Relaxed crystal structures

As2Te2S (R-3m), relaxed in r2SCAN+D4:
{"group": "R-3m", "cell": {"a": 3.903, "c": 29.315}, "sites": [["As", "6c", 0, 0, 0.3864], ["Te", "6c", 0, 0, 0.2248], ["S", "3a", 0, 0, 0]]}

As2SeS2 (R-3m), relaxed in r2SCAN+D4:
{"group": "R-3m", "cell": {"a": 3.664, "c": 27.582}, "sites": [["As", "6c", 0, 0, 0.3985], ["S", "6c", 0, 0, 0.2201], ["Se", "3a", 0, 0, 0]]}

Bi2Te2Se (R-3m), relaxed in r2SCAN+D4:
{"group": "R-3m", "cell": {"a": 4.308, "c": 31.173}, "sites": [["Bi", "6c", 0, 0, 0.3928], ["Te", "6c", 0, 0, 0.2177], ["Se", "3a", 0, 0, 0]]}
